Relaxed structures from a DFT study of these cases:
- a 2-atom Co cluster on bare β-Mo2N(001)
- a single Co adatom on bare β-Mo2N(001)
- a 3-atom Co cluster on bare β-Mo2N(001)
- a 4-atom Co cluster on bare β-Mo2N(001)
- a 5-atom Co cluster on bare β-Mo2N(001)
- a 6-atom Co cluster on bare β-Mo2N(001)

They can include metastable forms and reference structures, such as a clean host or a free molecule. Learned potentials proposed many of the starting structures, and made any amorphous part.

A slab (Co4Mo64N32, net moment 4.8 μB), relaxed in PBEsol with the first 48 atoms held:
100
Lattice="12.0144 0 0 0 12.0144 0 0 0 24.9" pbc="T T F"
Mo 3.004 0 2
Mo 9.011 0 2
Mo 0 3.004 2
Mo 6.007 3.004 2
Mo 3.004 6.007 2
Mo 9.011 6.007 2
Mo 0 9.011 2
Mo 6.007 9.011 2
N 4.505 1.502 2.11
N 10.513 1.502 2.11
N 1.502 4.505 2.11
N 7.509 4.505 2.11
N 4.505 7.509 2.11
N 10.513 7.509 2.11
N 1.502 10.513 2.11
N 7.509 10.513 2.11
Mo 0 0 2.221
Mo 6.007 0 2.221
Mo 3.004 3.004 2.221
Mo 9.011 3.004 2.221
Mo 0 6.007 2.221
Mo 6.007 6.007 2.221
Mo 3.004 9.011 2.221
Mo 9.011 9.011 2.221
Mo 1.502 1.502 3.975
Mo 7.509 1.502 3.975
Mo 4.505 4.505 3.975
Mo 10.513 4.505 3.975
Mo 1.502 7.509 3.975
Mo 7.509 7.509 3.975
Mo 4.505 10.513 3.975
Mo 10.513 10.513 3.975
N 3.004 0 4.085
N 9.011 0 4.085
N 0 3.004 4.085
N 6.007 3.004 4.085
N 3.004 6.007 4.085
N 9.011 6.007 4.085
N 0 9.011 4.085
N 6.007 9.011 4.085
Mo 4.505 1.502 4.196
Mo 10.513 1.502 4.196
Mo 1.502 4.505 4.196
Mo 7.509 4.505 4.196
Mo 4.505 7.509 4.196
Mo 10.513 7.509 4.196
Mo 1.502 10.513 4.196
Mo 7.509 10.513 4.196
Mo 5.995 0.023 6.144
N 1.496 1.503 6.056
N 7.504 1.5 6.074
Mo 2.993 3.021 6.148
N 4.496 4.516 6.057
N 10.513 4.501 6.056
Mo 0.017 5.997 6.148
N 1.51 7.501 6.057
N 7.508 7.509 6.059
Mo 9.032 9.001 6.147
N 4.503 10.513 6.059
N 10.508 10.509 6.074
Mo 12.008 -0.001 6.16
Mo 0.032 3.037 6.25
Mo 9.008 2.999 6.16
Mo 6.008 6.013 6.164
Mo 3.007 9.013 6.164
Mo 5.948 8.953 6.232
Mo 9.048 0.039 6.293
Mo 5.989 3.029 6.258
Mo 3.003 6.008 6.277
Mo 9.004 6 6.259
Mo 0.024 8.993 6.258
Mo 2.995 12.008 6.259
Mo 7.437 10.447 7.836
Mo 4.463 1.536 7.945
Mo 1.496 4.5 7.946
Mo 7.496 4.52 7.944
Mo 10.546 7.466 7.945
Mo 1.513 10.501 7.944
Mo 1.528 1.5 8.026
Mo 10.526 1.516 8.025
Mo 4.509 4.496 8.031
Mo 10.51 4.532 8.026
Mo 1.492 7.513 8.031
Mo 4.5 7.505 7.951
Mo 7.486 7.499 8.039
Mo 4.493 10.49 8.038
Mo 7.517 1.61 8.084
Mo 10.618 10.52 8.084
N 0.081 0.01 8.304
N 5.867 0.091 8.315
N 2.981 3.037 8.325
N 9.019 3.087 8.304
N 0.033 5.985 8.325
N 5.984 6.001 8.326
N 9.104 8.87 8.317
N 2.995 8.989 8.326
Co 9.059 0.05 9.187
Co 8.604 9.848 9.819
Co 6.842 11.614 9.822
Co 8.518 11.521 11.278

A slab (Co4Mo64N32, net moment 4.3 μB), relaxed in PBEsol with the first 48 atoms held:
100
Lattice="12.0144 0 0 0 12.0144 0 0 0 24.9" pbc="T T F"
Mo 3.004 0 2
Mo 9.011 0 2
Mo 0 3.004 2
Mo 6.007 3.004 2
Mo 3.004 6.007 2
Mo 9.011 6.007 2
Mo 0 9.011 2
Mo 6.007 9.011 2
N 4.505 1.502 2.11
N 10.513 1.502 2.11
N 1.502 4.505 2.11
N 7.509 4.505 2.11
N 4.505 7.509 2.11
N 10.513 7.509 2.11
N 1.502 10.513 2.11
N 7.509 10.513 2.11
Mo 0 0 2.221
Mo 6.007 0 2.221
Mo 3.004 3.004 2.221
Mo 9.011 3.004 2.221
Mo 0 6.007 2.221
Mo 6.007 6.007 2.221
Mo 3.004 9.011 2.221
Mo 9.011 9.011 2.221
Mo 1.502 1.502 3.975
Mo 7.509 1.502 3.975
Mo 4.505 4.505 3.975
Mo 10.513 4.505 3.975
Mo 1.502 7.509 3.975
Mo 7.509 7.509 3.975
Mo 4.505 10.513 3.975
Mo 10.513 10.513 3.975
N 3.004 0 4.085
N 9.011 0 4.085
N 0 3.004 4.085
N 6.007 3.004 4.085
N 3.004 6.007 4.085
N 9.011 6.007 4.085
N 0 9.011 4.085
N 6.007 9.011 4.085
Mo 4.505 1.502 4.196
Mo 10.513 1.502 4.196
Mo 1.502 4.505 4.196
Mo 7.509 4.505 4.196
Mo 4.505 7.509 4.196
Mo 10.513 7.509 4.196
Mo 1.502 10.513 4.196
Mo 7.509 10.513 4.196
N 4.491 10.507 6.041
Mo 5.972 0.044 6.061
N 1.492 1.496 6.054
N 7.503 1.505 6.074
Mo 3 3.011 6.144
Mo 9.031 2.998 6.145
N 4.501 4.515 6.055
N 10.519 4.498 6.053
Mo 0.045 5.968 6.135
N 1.515 7.494 6.056
N 7.511 7.521 6.077
N 10.497 10.507 6.082
Mo 0.037 3.022 6.248
Mo 6.013 6.025 6.168
Mo 3.01 9.002 6.162
Mo 5.958 8.97 6.245
Mo 9.026 9.008 6.192
Mo 2.986 12.01 6.249
Mo 11.996 12.009 6.162
Mo 9.018 0.019 6.315
Mo 5.988 3.028 6.252
Mo 3.017 6 6.272
Mo 9.016 6.004 6.254
Mo 0.024 8.982 6.255
Mo 4.47 1.521 7.937
Mo 1.516 4.481 7.942
Mo 7.508 4.549 7.931
Mo 10.616 7.395 7.931
Mo 4.522 7.5 7.95
Mo 1.485 10.492 7.939
Mo 1.541 1.496 8.023
Mo 10.526 1.48 8.026
Mo 4.524 4.496 8.028
Mo 10.525 4.513 8.023
Mo 1.505 7.503 8.028
Mo 4.424 10.464 8.02
Mo 7.295 10.542 7.982
Mo 7.566 1.696 8.088
Mo 7.506 7.498 8.061
Mo 10.61 10.507 8.094
N 5.836 0.034 8.171
N 0.081 0.013 8.305
N 3.001 3.03 8.322
N 9.039 3.099 8.31
N 0.08 5.938 8.338
N 5.995 6.002 8.338
N 9.241 8.753 8.311
N 2.976 8.971 8.33
Co 9.002 0.011 9.193
Co 8.528 9.733 9.654
Co 6.697 0.083 9.806
Co 8.214 11.332 11.174

A slab (Co4Mo64N32, net moment 4.5 μB), relaxed in PBEsol with the first 48 atoms held:
100
Lattice="12.0144 0 0 0 12.0144 0 0 0 24.9" pbc="T T F"
Mo 3.004 0 2
Mo 9.011 0 2
Mo 0 3.004 2
Mo 6.007 3.004 2
Mo 3.004 6.007 2
Mo 9.011 6.007 2
Mo 0 9.011 2
Mo 6.007 9.011 2
N 4.505 1.502 2.11
N 10.513 1.502 2.11
N 1.502 4.505 2.11
N 7.509 4.505 2.11
N 4.505 7.509 2.11
N 10.513 7.509 2.11
N 1.502 10.513 2.11
N 7.509 10.513 2.11
Mo 0 0 2.221
Mo 6.007 0 2.221
Mo 3.004 3.004 2.221
Mo 9.011 3.004 2.221
Mo 0 6.007 2.221
Mo 6.007 6.007 2.221
Mo 3.004 9.011 2.221
Mo 9.011 9.011 2.221
Mo 1.502 1.502 3.975
Mo 7.509 1.502 3.975
Mo 4.505 4.505 3.975
Mo 10.513 4.505 3.975
Mo 1.502 7.509 3.975
Mo 7.509 7.509 3.975
Mo 4.505 10.513 3.975
Mo 10.513 10.513 3.975
N 3.004 0 4.085
N 9.011 0 4.085
N 0 3.004 4.085
N 6.007 3.004 4.085
N 3.004 6.007 4.085
N 9.011 6.007 4.085
N 0 9.011 4.085
N 6.007 9.011 4.085
Mo 4.505 1.502 4.196
Mo 10.513 1.502 4.196
Mo 1.502 4.505 4.196
Mo 7.509 4.505 4.196
Mo 4.505 7.509 4.196
Mo 10.513 7.509 4.196
Mo 1.502 10.513 4.196
Mo 7.509 10.513 4.196
N 1.5 1.505 6.04
N 1.51 7.513 6.045
N 7.502 7.502 6.042
N 7.5 1.498 6.056
Mo 2.978 3.047 6.111
Mo 9.024 3.029 6.116
N 4.497 4.512 6.051
N 10.519 4.518 6.051
Mo 0.005 6.019 6.137
Mo 3.012 9.022 6.141
Mo 9.06 8.959 6.11
N 4.516 10.526 6.075
N 10.52 10.499 6.055
Mo 0.022 3.034 6.235
Mo 5.993 5.996 6.159
Mo 9.04 6.03 6.242
Mo -0.001 11.995 6.153
Mo 2.939 11.975 6.24
Mo 6.023 0.007 6.285
Mo 6.005 3.022 6.28
Mo 2.995 6.026 6.255
Mo 0.022 9.001 6.253
Mo 5.952 8.969 6.252
Mo 9.009 11.984 6.262
Mo 1.491 4.516 7.932
Mo 4.506 7.488 7.946
Mo 10.522 7.507 7.934
Mo 7.516 10.376 7.939
Mo 1.47 10.496 7.938
Mo 1.417 1.539 8.008
Mo 10.554 1.494 8.01
Mo 7.496 4.54 8.023
Mo 10.599 4.578 8.018
Mo 1.496 7.506 8.012
Mo 7.528 7.483 8.01
Mo 10.493 10.543 8.049
Mo 4.269 1.436 8.127
Mo 7.783 1.732 8.079
Mo 4.534 4.491 8.053
Mo 4.369 10.476 8.106
N 2.91 3.064 8.26
N 9.188 3.18 8.263
N 5.995 6.046 8.302
N 0.041 6.054 8.336
N 9.061 8.925 8.28
N 2.967 8.956 8.314
N 0.033 11.986 8.298
Co 6.275 0.025 9.093
Co 6.01 2.752 9.133
Co 8.757 11.979 9.197
N 4.46 11.978 9.326
Co 7.414 1.428 10.492

A slab (Co4Mo64N32, net moment 6.9 μB), relaxed in r2SCAN+rVV10 with the first 48 atoms held:
100
Lattice="12.0144 0 0 0 12.0144 0 0 0 24.9" pbc="T T F"
Mo 3.004 0 2
Mo 9.011 0 2
Mo 0 3.004 2
Mo 6.007 3.004 2
Mo 3.004 6.007 2
Mo 9.011 6.007 2
Mo 0 9.011 2
Mo 6.007 9.011 2
N 4.505 1.502 2.11
N 10.513 1.502 2.11
N 1.502 4.505 2.11
N 7.509 4.505 2.11
N 4.505 7.509 2.11
N 10.513 7.509 2.11
N 1.502 10.513 2.11
N 7.509 10.513 2.11
Mo 0 0 2.221
Mo 6.007 0 2.221
Mo 3.004 3.004 2.221
Mo 9.011 3.004 2.221
Mo 0 6.007 2.221
Mo 6.007 6.007 2.221
Mo 3.004 9.011 2.221
Mo 9.011 9.011 2.221
Mo 1.502 1.502 3.975
Mo 7.509 1.502 3.975
Mo 4.505 4.505 3.975
Mo 10.513 4.505 3.975
Mo 1.502 7.509 3.975
Mo 7.509 7.509 3.975
Mo 4.505 10.513 3.975
Mo 10.513 10.513 3.975
N 3.004 0 4.085
N 9.011 0 4.085
N 0 3.004 4.085
N 6.007 3.004 4.085
N 3.004 6.007 4.085
N 9.011 6.007 4.085
N 0 9.011 4.085
N 6.007 9.011 4.085
Mo 4.505 1.502 4.196
Mo 10.513 1.502 4.196
Mo 1.502 4.505 4.196
Mo 7.509 4.505 4.196
Mo 4.505 7.509 4.196
Mo 10.513 7.509 4.196
Mo 1.502 10.513 4.196
Mo 7.509 10.513 4.196
Mo 11.98 0.034 6.14
N 1.491 1.514 6.055
N 7.517 1.489 6.055
Mo 9.044 2.97 6.138
N 4.515 4.507 6.095
N 10.524 4.495 6.055
N 1.504 7.518 6.096
N 7.505 7.496 6.094
N 4.493 10.509 6.095
N 10.5 10.521 6.055
Mo 3.018 3.009 6.163
Mo 0.005 6.021 6.165
Mo 6.05 5.964 6.228
Mo 9.004 8.998 6.161
Mo 2.96 9.054 6.229
Mo 5.995 12.007 6.163
Mo 3.007 0.047 6.28
Mo 9.025 0.015 6.281
Mo 6 2.955 6.283
Mo 11.995 2.985 6.281
Mo 2.929 5.932 6.302
Mo 9.057 6.011 6.28
Mo 11.965 9.005 6.283
Mo 6.077 9.081 6.3
Mo 4.513 7.508 7.718
Mo 1.501 1.5 8.042
Mo 4.504 1.5 7.983
Mo 7.505 1.498 8.042
Mo 10.512 1.504 7.954
Mo 7.61 4.404 7.958
Mo 10.511 4.508 8.042
Mo 10.513 7.512 7.983
Mo 10.508 10.512 8.043
Mo 1.399 10.614 7.956
Mo 1.545 4.547 8.052
Mo 4.545 4.481 8.117
Mo 1.472 7.549 8.117
Mo 7.532 7.462 8.116
Mo 4.458 10.542 8.116
Mo 7.463 10.464 8.05
N 6.012 0.044 8.315
N 2.997 2.957 8.315
N 11.968 6 8.318
N 9.055 9.015 8.312
N 11.951 0.06 8.371
N 9.068 2.943 8.371
N 6.263 5.755 8.487
N 2.752 9.265 8.476
Co 3.04 6.047 9.435
Co 5.964 8.972 9.442
Co 5.346 6.633 9.88
Co 3.625 8.354 9.875

A slab (Co4Mo64N32, net moment 5.9 μB), relaxed in RPBE with the first 48 atoms held:
100
Lattice="12.0144 0 0 0 12.0144 0 0 0 24.9" pbc="T T F"
Mo 3.004 0 2
Mo 9.011 0 2
Mo 0 3.004 2
Mo 6.007 3.004 2
Mo 3.004 6.007 2
Mo 9.011 6.007 2
Mo 0 9.011 2
Mo 6.007 9.011 2
N 4.505 1.502 2.11
N 10.513 1.502 2.11
N 1.502 4.505 2.11
N 7.509 4.505 2.11
N 4.505 7.509 2.11
N 10.513 7.509 2.11
N 1.502 10.513 2.11
N 7.509 10.513 2.11
Mo 0 0 2.221
Mo 6.007 0 2.221
Mo 3.004 3.004 2.221
Mo 9.011 3.004 2.221
Mo 0 6.007 2.221
Mo 6.007 6.007 2.221
Mo 3.004 9.011 2.221
Mo 9.011 9.011 2.221
Mo 1.502 1.502 3.975
Mo 7.509 1.502 3.975
Mo 4.505 4.505 3.975
Mo 10.513 4.505 3.975
Mo 1.502 7.509 3.975
Mo 7.509 7.509 3.975
Mo 4.505 10.513 3.975
Mo 10.513 10.513 3.975
N 3.004 0 4.085
N 9.011 0 4.085
N 0 3.004 4.085
N 6.007 3.004 4.085
N 3.004 6.007 4.085
N 9.011 6.007 4.085
N 0 9.011 4.085
N 6.007 9.011 4.085
Mo 4.505 1.502 4.196
Mo 10.513 1.502 4.196
Mo 1.502 4.505 4.196
Mo 7.509 4.505 4.196
Mo 4.505 7.509 4.196
Mo 10.513 7.509 4.196
Mo 1.502 10.513 4.196
Mo 7.509 10.513 4.196
N 1.498 1.511 6.118
N 7.513 1.493 6.118
N 4.51 4.509 6.133
N 10.522 4.502 6.118
N 1.506 7.514 6.133
N 7.505 7.504 6.132
N 4.501 10.509 6.133
N 10.504 10.516 6.118
Mo 11.999 0.016 6.231
Mo 9.026 2.988 6.231
Mo 6.029 5.985 6.241
Mo 2.982 9.032 6.242
Mo 2.996 0.024 6.344
Mo 9.027 0.016 6.336
Mo 3.017 3.014 6.25
Mo 6.015 2.98 6.344
Mo 11.999 2.988 6.336
Mo 0.011 6.021 6.251
Mo 2.951 5.954 6.331
Mo 9.035 6 6.343
Mo 9 8.998 6.25
Mo 11.991 9.019 6.344
Mo 6.06 9.064 6.331
Mo 5.994 12.004 6.251
Mo 4.507 7.508 7.98
Mo 1.494 1.495 8.127
Mo 4.505 1.502 8.074
Mo 7.517 1.509 8.127
Mo 10.512 1.502 8.058
Mo 1.532 4.535 8.144
Mo 7.551 4.464 8.056
Mo 10.506 4.498 8.127
Mo 10.513 7.509 8.074
Mo 7.479 10.483 8.144
Mo 10.519 10.521 8.127
Mo 1.459 10.555 8.056
Mo 4.486 4.489 8.183
Mo 1.485 7.49 8.184
Mo 7.526 7.528 8.183
Mo 4.524 10.529 8.184
N 6.02 0.052 8.448
N 2.991 2.952 8.448
N 11.963 5.995 8.448
N 9.062 9.023 8.448
N 11.983 0.031 8.482
N 9.041 2.973 8.482
N 6.123 5.891 8.48
N 2.887 9.128 8.481
Co 3.072 6.077 9.615
Co 5.938 8.942 9.615
Co 5.343 6.672 10.128
Co 3.666 8.348 10.126

A slab (Co4Mo64N32, net moment 7.5 μB), relaxed in r2SCAN+rVV10 with the first 48 atoms held:
100
Lattice="12.0144 0 0 0 12.0144 0 0 0 24.9" pbc="T T F"
Mo 3.004 0 2
Mo 9.011 0 2
Mo 0 3.004 2
Mo 6.007 3.004 2
Mo 3.004 6.007 2
Mo 9.011 6.007 2
Mo 0 9.011 2
Mo 6.007 9.011 2
N 4.505 1.502 2.11
N 10.513 1.502 2.11
N 1.502 4.505 2.11
N 7.509 4.505 2.11
N 4.505 7.509 2.11
N 10.513 7.509 2.11
N 1.502 10.513 2.11
N 7.509 10.513 2.11
Mo 0 0 2.221
Mo 6.007 0 2.221
Mo 3.004 3.004 2.221
Mo 9.011 3.004 2.221
Mo 0 6.007 2.221
Mo 6.007 6.007 2.221
Mo 3.004 9.011 2.221
Mo 9.011 9.011 2.221
Mo 1.502 1.502 3.975
Mo 7.509 1.502 3.975
Mo 4.505 4.505 3.975
Mo 10.513 4.505 3.975
Mo 1.502 7.509 3.975
Mo 7.509 7.509 3.975
Mo 4.505 10.513 3.975
Mo 10.513 10.513 3.975
N 3.004 0 4.085
N 9.011 0 4.085
N 0 3.004 4.085
N 6.007 3.004 4.085
N 3.004 6.007 4.085
N 9.011 6.007 4.085
N 0 9.011 4.085
N 6.007 9.011 4.085
Mo 4.505 1.502 4.196
Mo 10.513 1.502 4.196
Mo 1.502 4.505 4.196
Mo 7.509 4.505 4.196
Mo 4.505 7.509 4.196
Mo 10.513 7.509 4.196
Mo 1.502 10.513 4.196
Mo 7.509 10.513 4.196
N 1.491 1.498 6.068
N 7.504 1.494 6.094
N 4.495 4.512 6.069
N 10.509 4.494 6.068
N 1.508 7.498 6.069
N 7.51 7.508 6.082
N 4.505 10.514 6.082
N 10.505 10.507 6.094
Mo 5.995 0.027 6.186
Mo 2.984 3.024 6.157
Mo 9.004 2.994 6.18
Mo 0.02 5.988 6.157
Mo 6.011 6.009 6.183
Mo 3.005 9.015 6.183
Mo 9.037 8.998 6.186
Mo 12.005 12.008 6.18
Mo 9.06 0.049 6.326
Mo 0.032 3.036 6.279
Mo 5.998 3.032 6.287
Mo 3.007 6.011 6.308
Mo 8.999 5.992 6.294
Mo 0.028 9.001 6.287
Mo 5.948 8.951 6.268
Mo 2.989 12.003 6.294
Mo 7.461 10.465 7.825
Mo 4.448 1.547 7.962
Mo 10.493 1.482 8.049
Mo 1.497 4.5 7.961
Mo 7.498 4.513 7.971
Mo 4.511 7.515 7.971
Mo 10.558 7.452 7.961
Mo 1.509 10.502 7.971
Mo 1.522 1.507 8.054
Mo 7.507 1.583 8.114
Mo 4.525 4.499 8.057
Mo 10.518 4.525 8.054
Mo 1.495 7.529 8.057
Mo 7.502 7.5 8.077
Mo 4.497 10.505 8.077
Mo 10.595 10.51 8.114
N 0.079 0.016 8.341
N 9.026 3.082 8.341
N 5.857 0.123 8.397
N 2.982 3.046 8.363
N 0.042 5.986 8.363
N 5.992 6.009 8.372
N 9.134 8.861 8.396
N 3.005 8.996 8.372
Co 9.007 12.01 9.379
Co 8.509 9.725 9.941
Co 6.723 11.512 9.942
Co 8.44 11.441 11.513

A slab (Co4Mo64N32, net moment 6.1 μB), relaxed in RPBE with the first 48 atoms held:
100
Lattice="12.0144 0 0 0 12.0144 0 0 0 24.9" pbc="T T F"
Mo 3.004 0 2
Mo 9.011 0 2
Mo 0 3.004 2
Mo 6.007 3.004 2
Mo 3.004 6.007 2
Mo 9.011 6.007 2
Mo 0 9.011 2
Mo 6.007 9.011 2
N 4.505 1.502 2.11
N 10.513 1.502 2.11
N 1.502 4.505 2.11
N 7.509 4.505 2.11
N 4.505 7.509 2.11
N 10.513 7.509 2.11
N 1.502 10.513 2.11
N 7.509 10.513 2.11
Mo 0 0 2.221
Mo 6.007 0 2.221
Mo 3.004 3.004 2.221
Mo 9.011 3.004 2.221
Mo 0 6.007 2.221
Mo 6.007 6.007 2.221
Mo 3.004 9.011 2.221
Mo 9.011 9.011 2.221
Mo 1.502 1.502 3.975
Mo 7.509 1.502 3.975
Mo 4.505 4.505 3.975
Mo 10.513 4.505 3.975
Mo 1.502 7.509 3.975
Mo 7.509 7.509 3.975
Mo 4.505 10.513 3.975
Mo 10.513 10.513 3.975
N 3.004 0 4.085
N 9.011 0 4.085
N 0 3.004 4.085
N 6.007 3.004 4.085
N 3.004 6.007 4.085
N 9.011 6.007 4.085
N 0 9.011 4.085
N 6.007 9.011 4.085
Mo 4.505 1.502 4.196
Mo 10.513 1.502 4.196
Mo 1.502 4.505 4.196
Mo 7.509 4.505 4.196
Mo 4.505 7.509 4.196
Mo 10.513 7.509 4.196
Mo 1.502 10.513 4.196
Mo 7.509 10.513 4.196
N 1.499 1.502 6.121
N 7.507 1.495 6.145
N 4.502 4.514 6.125
N 10.512 4.503 6.121
N 1.51 7.506 6.125
N 7.513 7.514 6.129
N 4.511 10.517 6.129
N 10.505 10.511 6.144
Mo 6.006 0.014 6.25
Mo 2.999 3.014 6.237
Mo 9.002 2.996 6.248
Mo 0.01 6.003 6.237
Mo 9.024 9.01 6.249
Mo 12.007 12.005 6.248
Mo 0.033 3.036 6.327
Mo 5.998 3.025 6.349
Mo 6.013 6.012 6.252
Mo 9.007 6 6.346
Mo 0.021 9.001 6.349
Mo 3.009 9.016 6.252
Mo 5.972 8.976 6.328
Mo 2.996 12.011 6.346
Mo 9.041 0.031 6.37
Mo 3.009 6.012 6.359
Mo 7.466 10.47 8.006
Mo 1.519 1.507 8.129
Mo 4.472 1.532 8.068
Mo 10.521 1.51 8.134
Mo 1.496 4.5 8.058
Mo 4.506 4.497 8.135
Mo 7.499 4.506 8.062
Mo 10.518 4.523 8.129
Mo 1.493 7.51 8.135
Mo 4.504 7.508 8.064
Mo 7.486 7.49 8.146
Mo 10.543 7.475 8.068
Mo 1.503 10.502 8.062
Mo 4.486 10.49 8.146
Mo 7.53 1.553 8.199
Mo 10.564 10.534 8.199
N 0.071 0.009 8.451
N 5.874 0.07 8.509
N 2.984 3.031 8.48
N 9.02 3.075 8.451
N 0.027 5.988 8.48
N 5.986 5.997 8.478
N 9.081 8.878 8.509
N 2.993 8.989 8.478
Co 9.097 0.086 9.579
Co 8.619 9.833 10.094
Co 6.83 11.622 10.094
Co 8.413 11.416 11.701

A slab (Co5Mo64N32, net moment 6.3 μB), relaxed in PBEsol with the first 48 atoms held:
101
Lattice="12.0144 0 0 0 12.0144 0 0 0 24.9" pbc="T T F"
Mo 3.004 0 2
Mo 9.011 0 2
Mo 0 3.004 2
Mo 6.007 3.004 2
Mo 3.004 6.007 2
Mo 9.011 6.007 2
Mo 0 9.011 2
Mo 6.007 9.011 2
N 4.505 1.502 2.11
N 10.513 1.502 2.11
N 1.502 4.505 2.11
N 7.509 4.505 2.11
N 4.505 7.509 2.11
N 10.513 7.509 2.11
N 1.502 10.513 2.11
N 7.509 10.513 2.11
Mo 0 0 2.221
Mo 6.007 0 2.221
Mo 3.004 3.004 2.221
Mo 9.011 3.004 2.221
Mo 0 6.007 2.221
Mo 6.007 6.007 2.221
Mo 3.004 9.011 2.221
Mo 9.011 9.011 2.221
Mo 1.502 1.502 3.975
Mo 7.509 1.502 3.975
Mo 4.505 4.505 3.975
Mo 10.513 4.505 3.975
Mo 1.502 7.509 3.975
Mo 7.509 7.509 3.975
Mo 4.505 10.513 3.975
Mo 10.513 10.513 3.975
N 3.004 0 4.085
N 9.011 0 4.085
N 0 3.004 4.085
N 6.007 3.004 4.085
N 3.004 6.007 4.085
N 9.011 6.007 4.085
N 0 9.011 4.085
N 6.007 9.011 4.085
Mo 4.505 1.502 4.196
Mo 10.513 1.502 4.196
Mo 1.502 4.505 4.196
Mo 7.509 4.505 4.196
Mo 4.505 7.509 4.196
Mo 10.513 7.509 4.196
Mo 1.502 10.513 4.196
Mo 7.509 10.513 4.196
Mo 11.964 0.063 6.045
N 7.502 1.508 6.048
N 4.513 4.496 6.05
N 7.514 7.503 6.048
N 10.502 10.512 6.044
N 1.502 1.508 6.062
Mo 8.998 3.034 6.143
N 10.508 4.516 6.051
Mo 6.031 5.984 6.135
N 1.51 7.508 6.063
N 4.515 10.494 6.058
Mo 3.099 0.053 6.247
Mo 2.998 2.997 6.162
Mo 0.004 6.011 6.152
Mo 3.021 5.998 6.249
Mo 11.929 8.923 6.224
Mo 3.049 8.967 6.16
Mo 9.017 9.014 6.161
Mo 6.008 12.001 6.155
Mo 8.969 11.996 6.233
Mo 6.036 3.024 6.254
Mo 12.01 3.038 6.265
Mo 8.986 6.002 6.251
Mo 6.032 8.991 6.255
Mo 1.44 10.507 7.764
Mo 7.51 4.502 7.95
Mo 4.526 1.482 8.038
Mo 7.539 1.493 8.02
Mo 10.467 1.495 8.001
Mo 1.505 4.543 8.031
Mo 4.514 4.525 8.021
Mo 10.511 4.493 8.047
Mo 4.555 7.455 7.951
Mo 7.504 7.5 8.02
Mo 10.541 7.53 8.034
Mo 7.514 10.512 7.956
N 11.926 0.02 8.13
Mo 1.596 1.615 8.107
Mo 1.479 7.519 8.072
Mo 4.558 10.531 8.066
Mo 10.46 10.462 8.051
N 6.075 0.004 8.301
N 8.956 3.034 8.294
N 3.079 3.07 8.3
N 6.047 5.978 8.326
N 11.998 6.005 8.273
N 3.164 8.871 8.349
N 8.95 8.986 8.312
Co 11.994 2.882 9.245
Co 2.904 11.955 9.193
Co 0.1 9.168 9.381
Co 2.346 9.739 9.8
Co 0.652 11.524 9.797

A slab (Co5Mo64N32, net moment 7 μB), relaxed in PBEsol with the first 48 atoms held:
101
Lattice="12.0144 0 0 0 12.0144 0 0 0 24.9" pbc="T T F"
Mo 3.004 0 2
Mo 9.011 0 2
Mo 0 3.004 2
Mo 6.007 3.004 2
Mo 3.004 6.007 2
Mo 9.011 6.007 2
Mo 0 9.011 2
Mo 6.007 9.011 2
N 4.505 1.502 2.11
N 10.513 1.502 2.11
N 1.502 4.505 2.11
N 7.509 4.505 2.11
N 4.505 7.509 2.11
N 10.513 7.509 2.11
N 1.502 10.513 2.11
N 7.509 10.513 2.11
Mo 0 0 2.221
Mo 6.007 0 2.221
Mo 3.004 3.004 2.221
Mo 9.011 3.004 2.221
Mo 0 6.007 2.221
Mo 6.007 6.007 2.221
Mo 3.004 9.011 2.221
Mo 9.011 9.011 2.221
Mo 1.502 1.502 3.975
Mo 7.509 1.502 3.975
Mo 4.505 4.505 3.975
Mo 10.513 4.505 3.975
Mo 1.502 7.509 3.975
Mo 7.509 7.509 3.975
Mo 4.505 10.513 3.975
Mo 10.513 10.513 3.975
N 3.004 0 4.085
N 9.011 0 4.085
N 0 3.004 4.085
N 6.007 3.004 4.085
N 3.004 6.007 4.085
N 9.011 6.007 4.085
N 0 9.011 4.085
N 6.007 9.011 4.085
Mo 4.505 1.502 4.196
Mo 10.513 1.502 4.196
Mo 1.502 4.505 4.196
Mo 7.509 4.505 4.196
Mo 4.505 7.509 4.196
Mo 10.513 7.509 4.196
Mo 1.502 10.513 4.196
Mo 7.509 10.513 4.196
Mo 9.046 2.969 6.011
Mo 5.974 6.04 6.021
N 1.509 1.495 6.056
N 7.509 1.494 6.066
N 4.498 4.506 6.066
N 10.52 4.505 6.066
N 1.494 7.516 6.056
N 7.509 7.516 6.066
Mo 2.978 9.036 6.148
N 4.498 10.521 6.056
N 10.519 10.505 6.056
Mo 0.024 11.991 6.147
Mo 6.006 0.009 6.173
Mo 5.936 2.933 6.231
Mo 3.013 3.003 6.173
Mo 12.006 6.008 6.173
Mo 9.082 6.078 6.23
Mo 9.011 9.002 6.173
Mo 0.014 3 6.26
Mo 2.99 6.011 6.26
Mo 0.017 9.028 6.267
Mo 6.003 9.025 6.259
Mo 2.986 11.998 6.267
Mo 9.014 12 6.259
Mo 10.548 1.467 7.929
Mo 7.512 4.503 7.931
Mo 4.466 7.549 7.928
Mo 1.486 1.502 8.028
Mo 4.565 1.562 8.035
N 9.116 2.899 8.046
Mo 1.503 4.506 7.958
Mo 10.453 7.45 8.034
Mo 1.516 7.51 8.028
Mo 1.501 10.514 7.96
Mo 4.505 10.498 8.028
Mo 7.509 10.512 7.957
Mo 10.512 10.529 8.028
Mo 7.421 1.483 8.083
Mo 4.491 4.417 8.083
Mo 10.531 4.594 8.083
N 5.894 6.121 8.057
Mo 7.597 7.523 8.083
N 2.953 2.982 8.328
N 0.052 6.03 8.329
N 2.967 9.048 8.327
N 9.032 9.062 8.328
N 0.033 11.982 8.326
N 5.985 11.963 8.329
Co 6.265 3.256 9.591
Co 8.758 5.75 9.592
Co 8.682 3.333 9.78
Co 6.346 5.667 9.78
Co 7.514 4.5 11.216
